Relaxed structures from a DFT study of the Frank partial of interstitial type in Ge (Fd-3m)

They can include metastable forms and reference structures, such as a clean host or a free molecule. Learned potentials proposed many of the starting structures, and made any amorphous part.

A clean dipole's atoms and cell (Ge312), relaxed in r2SCAN:
312
Lattice="20.8794 -21.2408 -0.1147 21.2028 21.2408 -0.2337 0 0 8.0304" pbc="T T T"
Ge 24.417 6.177 -0.168
Ge 26.751 7.086 -0.205
Ge 19.708 9.469 -0.167
Ge 26.768 9.583 -0.234
Ge 22.051 10.237 -0.198
Ge 15.031 12.977 -0.154
Ge 24.083 -13.551 -0.141
Ge 26.47 -12.981 -0.136
Ge 26.483 -10.529 -0.126
Ge 19.446 -10.196 -0.117
Ge 28.868 -9.966 -0.117
Ge 14.717 -9.589 -0.089
Ge 21.799 -9.421 -0.121
Ge 28.869 -7.475 -0.113
Ge 14.739 -7.09 -0.06
Ge 21.822 -6.962 -0.109
Ge 31.234 -6.865 -0.126
Ge 24.208 -6.253 -0.108
Ge 17.067 -6.151 -0.097
Ge 10.046 -4.45 -0.059
Ge 31.264 -4.367 -0.078
Ge 24.253 -3.767 -0.089
Ge 17.084 -3.659 -0.092
Ge 26.646 -3.028 -0.073
Ge 19.472 -2.85 -0.093
Ge 19.573 -0.37 -0.091
Ge 21.942 0.402 -0.06
Ge 22.016 2.882 -0.113
Ge 29.18 2.943 -0.137
Ge 14.96 3.225 -0.092
Ge 24.395 3.69 -0.124
Ge 17.323 3.88 -0.092
Ge 17.325 6.337 -0.113
Ge 19.695 7.025 -0.142
Ge 12.634 7.487 -0.051
Ge 12.629 9.969 -0.054
Ge 15.014 10.532 -0.124
Ge 26.643 -0.496 0.034
Ge 7.856 3.998 -0.038
Ge 10.278 6.84 0.021
Ge 12.134 -3.031 0.057
Ge 10.281 4.319 0.078
Ge 29.009 0.3 0.211
Ge 11.43 -0.518 0.371
Ge 32.81 1.424 1.301
Ge 35.2 1.194 1.406
Ge 35.245 -1.167 1.466
Ge 39.534 2.063 1.534
Ge 37.442 -2.028 1.552
Ge 32.625 3.831 1.639
Ge 34.849 4.998 1.624
Ge 34.811 -4.936 1.688
Ge 37.21 -4.428 1.659
Ge 15.837 -0.281 1.716
Ge 30.177 7.533 1.7
Ge 30.229 10.013 1.714
Ge 27.829 13.78 1.725
Ge 20.882 15.915 1.749
Ge 23.173 16.741 1.727
Ge 23.156 19.189 1.67
Ge 20.916 20.034 1.674
Ge 20.573 -20.018 1.793
Ge 18.308 -16.731 1.842
Ge 20.601 -15.898 1.845
Ge 18.278 0.471 1.836
Ge 27.961 6.313 1.802
Ge 23.218 6.973 1.84
Ge 23.234 9.439 1.809
Ge 18.53 10.284 1.842
Ge 25.559 10.323 1.776
Ge 18.551 12.72 1.811
Ge 25.555 12.779 1.755
Ge 20.883 13.482 1.779
Ge 25.173 -16.803 1.852
Ge 27.61 -13.89 1.869
Ge 13.632 -13.816 1.889
Ge 20.605 -13.462 1.868
Ge 15.911 -12.787 1.888
Ge 22.942 -12.706 1.87
Ge 30.007 -10.932 1.89
Ge 15.922 -10.323 1.916
Ge 22.964 -10.265 1.884
Ge 11.262 -10.038 1.924
Ge 25.344 -9.617 1.884
Ge 18.248 -9.418 1.898
Ge 32.371 -7.832 1.86
Ge 11.308 -7.561 1.931
Ge 25.367 -7.144 1.897
Ge 18.264 -6.945 1.911
Ge 27.75 -6.493 1.899
Ge 20.633 -6.145 1.905
Ge 27.793 -3.975 1.924
Ge 20.667 -3.673 1.916
Ge 23.065 -2.918 1.924
Ge 15.834 -2.813 1.88
Ge 8.383 -1.571 1.864
Ge 6.063 -1.203 1.901
Ge 6.197 1.156 1.879
Ge 4.009 2.042 1.902
Ge 25.597 2.867 1.888
Ge 18.436 2.956 1.905
Ge 20.823 3.701 1.895
Ge 27.962 3.764 1.863
Ge 20.857 6.174 1.866
Ge 13.745 6.504 1.948
Ge 16.131 7.163 1.902
Ge 16.151 9.629 1.881
Ge 13.896 13.877 1.855
Ge 13.519 -6.325 1.951
Ge 6.581 -5.047 1.958
Ge 8.793 -3.934 1.96
Ge 13.492 -3.781 1.988
Ge 30.179 -3.311 1.97
Ge 23.125 -0.433 1.952
Ge 25.486 0.361 2.019
Ge 13.721 3.986 1.953
Ge 6.715 4.914 1.972
Ge 9.139 7.813 2.029
Ge 11.489 10.93 1.958
Ge 11.335 3.273 2.128
Ge 30.101 -0.763 2.302
Ge 11.288 0.721 2.59
Ge 32.251 0.085 3.238
Ge 36.223 2.018 3.436
Ge 33.994 -1.658 3.47
Ge 38.471 1.223 3.527
Ge 38.496 -1.189 3.551
Ge 36.103 4.409 3.619
Ge 33.672 -4.044 3.696
Ge 9.197 -0.117 3.659
Ge 31.345 4.365 3.674
Ge 31.377 6.858 3.695
Ge 33.614 8.063 3.671
Ge 29.032 10.696 3.728
Ge 29.075 13.16 3.723
Ge 24.293 15.92 3.741
Ge 19.844 19.198 3.679
Ge 21.638 -19.181 3.808
Ge 24.42 6.179 3.847
Ge 26.754 7.088 3.81
Ge 19.693 9.447 3.848
Ge 26.774 9.586 3.781
Ge 22.038 10.222 3.817
Ge 22.035 12.664 3.789
Ge 24.342 13.499 3.762
Ge 17.413 13.564 3.818
Ge 17.448 15.977 3.781
Ge 19.762 16.753 3.754
Ge 21.726 -16.734 3.852
Ge 24.048 -15.968 3.861
Ge 17.163 -15.925 3.854
Ge 24.084 -13.552 3.877
Ge 17.132 -13.501 3.886
Ge 26.472 -12.986 3.881
Ge 19.443 -12.65 3.88
Ge 12.46 -10.712 3.929
Ge 26.483 -10.532 3.89
Ge 19.45 -10.202 3.899
Ge 28.867 -9.965 3.896
Ge 14.712 -9.577 3.931
Ge 21.801 -9.423 3.895
Ge 28.867 -7.475 3.901
Ge 21.826 -6.965 3.908
Ge 10.117 -6.888 3.943
Ge 31.234 -6.867 3.891
Ge 24.211 -6.253 3.909
Ge 17.05 -6.128 3.913
Ge 10.134 -4.402 3.948
Ge 31.263 -4.369 3.938
Ge 24.259 -3.768 3.928
Ge 17.043 -3.622 3.914
Ge 26.65 -3.029 3.944
Ge 19.448 -2.84 3.914
Ge 5.154 -2.039 3.932
Ge 2.933 -1.21 3.945
Ge 19.518 -0.358 3.86
Ge 21.91 0.403 3.919
Ge 14.94 0.53 3.867
Ge 2.99 1.203 3.927
Ge 7.462 1.629 3.881
Ge 22.02 2.882 3.899
Ge 29.179 2.943 3.88
Ge 24.398 3.69 3.89
Ge 17.253 3.806 3.918
Ge 17.295 6.285 3.904
Ge 19.672 6.994 3.874
Ge 15.015 10.538 3.89
Ge 15.033 12.982 3.858
Ge 14.723 -7.071 3.961
Ge 5.345 -4.43 3.959
Ge 12.322 -2.969 4.033
Ge 14.874 3.07 3.958
Ge 7.862 4.012 3.984
Ge 12.628 7.505 3.95
Ge 12.627 9.982 3.951
Ge 26.65 -0.497 4.058
Ge 10.299 4.313 4.138
Ge 10.279 6.837 4.055
Ge 29.013 0.3 4.232
Ge 12.678 -0.347 4.313
Ge 32.813 1.425 5.317
Ge 35.204 1.194 5.423
Ge 35.257 -1.167 5.478
Ge 39.522 2.068 5.545
Ge 37.458 -2.028 5.563
Ge 34.851 4.997 5.638
Ge 34.812 -4.937 5.704
Ge 37.212 -4.428 5.673
Ge 32.627 3.831 5.654
Ge 30.176 7.534 5.716
Ge 30.229 10.014 5.731
Ge 27.849 13.801 5.729
Ge 23.163 16.739 5.747
Ge 23.083 19.183 5.702
Ge 20.861 20.037 5.702
Ge 20.556 -20.016 5.802
Ge 8.711 -1.437 5.756
Ge 6.307 -1.206 5.849
Ge 27.96 6.312 5.818
Ge 23.239 9.447 5.823
Ge 25.565 10.333 5.789
Ge 18.553 12.727 5.826
Ge 25.568 12.793 5.765
Ge 20.883 13.484 5.796
Ge 20.877 15.914 5.767
Ge 25.173 -16.812 5.865
Ge 18.304 -16.727 5.858
Ge 20.6 -15.898 5.864
Ge 27.609 -13.895 5.89
Ge 13.633 -13.817 5.903
Ge 20.604 -13.462 5.885
Ge 15.913 -12.791 5.9
Ge 22.941 -12.704 5.886
Ge 30.005 -10.924 5.904
Ge 15.925 -10.328 5.926
Ge 22.963 -10.264 5.9
Ge 11.264 -10.034 5.942
Ge 25.344 -9.617 5.899
Ge 18.248 -9.416 5.906
Ge 32.374 -7.838 5.877
Ge 25.368 -7.144 5.913
Ge 18.261 -6.94 5.915
Ge 27.751 -6.495 5.916
Ge 20.63 -6.142 5.914
Ge 27.794 -3.977 5.94
Ge 8.838 -3.865 5.93
Ge 20.662 -3.668 5.92
Ge 23.059 -2.917 5.933
Ge 16.123 -0.286 5.862
Ge 18.456 0.48 5.914
Ge 6.26 1.152 5.922
Ge 4.053 2.025 5.94
Ge 25.593 2.865 5.903
Ge 18.451 2.967 5.92
Ge 20.832 3.713 5.904
Ge 27.96 3.763 5.879
Ge 20.865 6.182 5.88
Ge 13.769 6.584 5.945
Ge 23.225 6.981 5.853
Ge 16.152 7.193 5.912
Ge 16.165 9.65 5.892
Ge 18.539 10.295 5.856
Ge 13.898 13.875 5.871
Ge 11.31 -7.555 5.955
Ge 13.518 -6.299 5.99
Ge 6.614 -5.016 5.952
Ge 30.179 -3.311 5.986
Ge 15.871 -2.8 5.956
Ge 23.087 -0.431 5.954
Ge 25.462 0.36 6.027
Ge 13.766 4.107 5.961
Ge 6.705 4.908 5.986
Ge 9.133 7.827 6.043
Ge 11.492 10.921 5.977
Ge 13.485 -3.737 6.06
Ge 11.471 3.234 6.174
Ge 30.106 -0.764 6.319
Ge 12.433 0.761 6.591
Ge 32.254 0.083 7.252
Ge 34 -1.658 7.48
Ge 38.475 1.224 7.546
Ge 36.226 2.019 7.454
Ge 38.484 -1.187 7.579
Ge 14.784 0.784 7.635
Ge 36.101 4.411 7.635
Ge 33.674 -4.043 7.711
Ge 31.345 4.365 7.688
Ge 31.377 6.857 7.709
Ge 33.615 8.06 7.685
Ge 29.025 10.689 7.743
Ge 29.052 13.149 7.742
Ge 19.827 19.197 7.715
Ge 21.622 -19.182 7.812
Ge 22.047 12.677 7.802
Ge 24.355 13.511 7.774
Ge 17.411 13.561 7.835
Ge 24.314 15.933 7.752
Ge 17.444 15.974 7.798
Ge 19.756 16.751 7.772
Ge 21.73 -16.736 7.867
Ge 24.053 -15.966 7.873
Ge 17.161 -15.923 7.873
Ge 17.131 -13.497 7.904
Ge 19.441 -12.645 7.895
Ge 12.462 -10.716 7.942
Ge 5.233 -2.025 7.856
Ge 2.986 -1.22 7.901
Ge 9.092 -0.371 7.904
Ge 2.967 1.195 7.925
Ge 7.542 1.59 7.937
Ge 10.083 -6.916 7.959
Ge 5.375 -4.419 7.962
